Relaxed surfaces of Ti3RuO8 (Immm)

Miller indices refer to the conventional cell with roughly a = 6.0 Å, b = 6.6 Å, c = 6.6 Å. A slab's termination, or an adsorbate's site, needn't be the most stable one. Unless it was free, the lattice is the bulk crystal's, which may come from another functional.

A (121) slab (64 O, 8 Ru and 24 Ti atoms), relaxed in r2SCAN+rVV10 with the first 38 atoms held:
96
Lattice="10.0262 0 0 4.7807 9.5936 0 0 0 25.4094" pbc="T T F"
Ti 7.686 1.801 10.764
Ti 5.063 6.598 10.764
O 5.931 2.639 11.135
O 13.334 7.436 11.135
O 10.983 3.081 11.292
O 8.36 7.878 11.292
Ti 2.661 4.004 11.404
Ti 10.065 8.801 11.404
O 6.988 0.131 11.515
O 4.366 4.928 11.515
O 2.014 0.573 11.673
O 9.418 5.37 11.673
Ti 10.286 1.411 12.044
Ti 7.663 6.208 12.044
O 8.582 2.229 12.413
O 5.959 7.026 12.413
O 3.519 2.696 12.554
O 10.923 7.493 12.554
Ru 5.303 3.608 12.705
Ru 12.707 8.405 12.705
O 7.087 4.52 12.855
O 14.49 9.317 12.855
O 4.647 0.191 12.997
O 12.05 4.988 12.997
Ti 2.943 1.009 13.366
Ti 10.347 5.805 13.366
O 1.189 1.847 13.737
O 8.592 6.644 13.737
O 6.241 2.288 13.894
O 3.618 7.085 13.894
Ti 7.945 3.212 14.006
Ti 5.322 8.009 14.006
O 9.65 4.136 14.117
O 7.027 8.933 14.117
O 4.675 4.577 14.275
O 12.079 9.374 14.275
Ti 5.543 0.619 14.646
Ti 2.92 5.416 14.646
O 3.258 4.087 7.124
O 6.538 5.408 7.276
Ru 4.742 4.964 7.672
O 11.42 6.899 7.715
O 4.147 1.691 7.849
Ti 2.585 2.58 8.28
Ti 9.762 7.263 8.454
O 8.253 8.311 8.532
O 13.461 8.561 8.45
O 1.675 0.834 8.623
O 10.872 3.443 8.568
O 9.125 5.597 8.719
O 5.765 3.759 8.775
Ti 7.345 4.785 8.897
Ti 4.822 9.516 9.035
O 4.19 6.105 9.053
O 6.832 1.309 9.172
Ti 12.479 7.084 9.193
Ti 5.165 1.98 9.339
O 8.332 3.434 9.798
O 3.33 2.976 9.852
O 10.757 7.791 9.877
O 5.731 8.216 9.892
Ru 10.164 4.341 9.994
Ru 7.481 9.188 10.027
O 11.922 5.334 10.18
O 4.422 0.491 10.303
O 6.792 5.818 10.319
O 9.43 0.954 10.377
O 3.799 1.466 15.033
O 8.806 1.928 15.106
O 11.217 6.195 15.091
O 6.088 6.679 15.23
Ru 10.528 2.825 15.382
Ru 7.846 7.672 15.415
O 2.252 3.798 15.517
O 7.253 4.223 15.532
O 9.677 8.58 15.612
O 4.653 9.037 15.557
Ti 8.064 0.439 16.07
O 6.397 1.11 16.237
Ti 5.53 4.93 16.217
Ti 3.161 2.498 16.375
O 3.793 5.908 16.357
Ti 10.665 7.228 16.513
O 12.245 8.254 16.634
O 8.885 6.417 16.69
O 1.528 1.585 16.786
O 7.138 8.57 16.842
O 9.756 3.702 16.878
O 4.549 3.452 16.959
Ti 8.247 4.751 16.956
Ti 5.398 9.434 17.129
O 9.081 0.729 17.561
O 6.589 5.115 17.695
Ru 13.268 7.049 17.738
O 11.471 6.606 18.133
O 4.726 7.926 18.285

A (213) slab (64 O, 8 Ru and 24 Ti atoms), relaxed in r2SCAN+rVV10 with the first 40 atoms held:
96
Lattice="5.467 0 0 1.0637 13.5225 0 0 0 27.5859" pbc="T T F"
Ti 2.116 7.03 11.24
Ti 4.344 0.298 11.267
Ti 3.23 3.664 11.254
Ru 1.028 10.425 11.254
O 1.671 2.522 11.447
O 4.888 9.229 11.396
O 4.398 2.155 11.772
O 2.18 8.938 11.764
O 0.412 0.243 12.428
O 3.694 6.983 12.436
O 0.986 6.692 12.804
O 4.203 13.398 12.754
Ti 0.466 2.1 12.933
Ru 4.845 5.495 12.947
Ti 2.644 12.257 12.947
Ti 3.757 8.891 12.96
O 3.237 4.299 13.089
O 1.084 11.116 13.139
O 0.53 4.008 13.457
O 3.812 10.748 13.465
O 2.043 2.053 14.129
O 5.292 8.836 14.121
O 2.553 8.468 14.447
O 4.803 1.762 14.497
Ru 3.195 0.566 14.639
Ti 0.993 7.327 14.639
Ti 5.347 10.693 14.626
Ti 2.107 3.961 14.653
O 4.901 6.186 14.832
O 2.651 12.892 14.781
O 2.162 5.818 15.157
O 5.41 12.601 15.15
O 3.642 3.907 15.814
O 1.457 10.646 15.821
O 0.902 3.539 16.139
O 4.216 10.355 16.19
Ti 4.81 2.398 16.332
Ti 3.696 5.764 16.319
Ru 2.608 9.159 16.332
Ti 1.52 12.554 16.346
O 4.663 1.697 7.167
O 2.365 8.549 7.194
O 1.692 1.136 7.842
Ru 3.254 6.879 7.845
O 4.868 7.886 7.803
Ti 5.435 0.133 7.928
O 1.719 5.801 8.002
O 5.069 12.522 8.027
Ti 4.464 3.247 8.096
O 4.448 5.158 8.127
Ti 2.25 10.057 8.124
O 2.301 11.994 8.07
O 0.549 3.375 9.004
O 3.792 10.149 9.055
O 3.252 2.966 9.401
Ti 0.577 5.343 9.376
O 0.973 9.729 9.365
Ti 3.866 12.107 9.359
Ru 1.654 1.799 9.543
Ti 4.907 8.548 9.528
O 5.464 0.665 9.673
O 3.277 7.469 9.691
O 2.794 0.309 10.135
O 0.566 7.107 10.121
O 2.053 5.173 10.671
O 5.353 11.91 10.693
O 4.755 4.816 11.019
O 2.61 11.646 11.088
O 1.027 7.938 16.497
O 3.285 1.246 16.567
O 0.52 0.888 16.915
O 3.751 7.674 16.893
O 5.246 5.752 17.451
O 3.071 12.477 17.465
O 2.577 5.396 17.913
O 5.826 12.116 17.894
Ru 0.919 4.263 18.043
Ti 4.197 11.036 18.058
Ti 1.996 0.719 18.209
O 4.788 3.095 18.184
Ti 5.239 7.477 18.226
O 2.664 9.855 18.221
O 5.312 9.435 18.531
O 2.024 2.687 18.581
O 3.592 0.904 19.459
Ti 3.577 2.814 19.49
O 1.336 7.59 19.515
Ti 1.387 9.527 19.462
O 0.854 0.26 19.583
O 4.035 7.062 19.558
O 0.881 4.925 19.744
Ti 2.605 5.928 19.657
Ru 5.85 12.705 19.741
O 4.236 11.697 19.783
O 3.377 4.365 20.418
O 1.272 11.036 20.392

A (411) slab (64 O, 8 Ru and 24 Ti atoms), relaxed in r2SCAN+rVV10 with the first 38 atoms held:
96
Lattice="9.1779 0 0 -4.505 9.6466 0 0 0 26.9417" pbc="T T F"
Ru 0.084 7.816 11.351
Ti 4.673 7.816 11.351
O 0.966 3.878 11.59
O 5.555 3.851 11.675
O -1.288 9.133 11.777
O 3.281 9.152 11.783
Ti -2.232 5.183 12.035
Ti 2.357 5.168 12.08
O 1.414 1.218 12.338
O 6.023 1.199 12.331
O 3.748 6.5 12.44
O -0.841 6.473 12.524
Ru 0.042 2.535 12.764
Ti 4.631 2.535 12.764
O -3.581 8.244 13.004
O 1.008 8.216 13.089
O -1.33 3.852 13.191
O 3.239 3.871 13.197
Ti 2.399 9.548 13.448
Ti -2.19 9.534 13.493
O 1.476 5.564 13.745
O 6.045 5.584 13.751
O 3.706 1.22 13.853
O 8.295 1.192 13.938
Ti 0.084 6.901 14.178
Ru 4.673 6.901 14.178
O 5.555 2.963 14.417
O 0.966 2.935 14.502
O -1.308 8.237 14.61
O 3.301 8.218 14.604
Ti 2.357 4.268 14.862
Ti 6.946 4.253 14.907
O 1.434 0.283 15.158
O 6.003 0.303 15.165
O -0.841 5.585 15.267
O 3.748 5.558 15.351
Ti 0.042 1.62 15.591
Ru 4.631 1.62 15.591
O 1.05 0.53 7.305
Ti 2.286 1.589 8.093
O -3.096 7.436 8.066
O 1.428 7.436 8.178
O 3.623 2.964 8.26
Ru 4.832 8.854 8.54
O 5.552 4.762 8.843
O 3.301 0.325 8.917
O 1.051 4.706 8.853
Ti 0.138 8.519 8.917
O 7.939 0.33 9.004
Ti -2.553 6.177 9.245
Ti 2.247 6.179 9.288
O 1.363 2.044 9.562
O 5.937 2.139 9.577
O -0.919 7.257 9.636
O 3.839 7.336 9.617
Ru 4.621 3.437 9.794
Ti 0.124 3.669 10.003
O -3.488 9.088 10.243
O -1.368 4.756 10.316
O 1.071 9.181 10.305
O 3.246 4.795 10.377
Ti 6.995 0.933 10.528
Ti 2.368 0.824 10.779
O 1.476 6.498 10.916
O -0.842 2.171 11.024
O 6.041 6.482 10.963
O 3.686 2.155 11.054
O 1.029 7.281 15.888
O 5.557 7.265 15.918
O 3.238 2.937 16.026
O -1.326 2.954 15.979
Ti 2.346 8.611 16.163
Ti -2.281 8.503 16.413
O 3.644 0.255 16.637
O 1.469 4.64 16.565
O 6.083 4.68 16.625
O 8.203 0.348 16.698
Ti 4.591 5.767 16.938
Ru 0.093 5.999 17.148
O 0.876 2.1 17.325
O 5.634 2.179 17.305
O -1.222 7.297 17.364
O 3.352 7.392 17.38
Ti 2.467 3.257 17.653
Ti 7.268 3.259 17.697
O -3.224 9.106 17.937
Ti 4.577 0.916 18.025
O 1.415 9.111 18.024
O -0.838 4.674 18.099
O 3.664 4.729 18.089
Ru -0.117 0.582 18.402
O 1.092 6.472 18.681
O 3.287 2 18.764
Ti 2.429 7.847 18.848
O 7.811 1.999 18.875
O 3.665 8.905 19.638
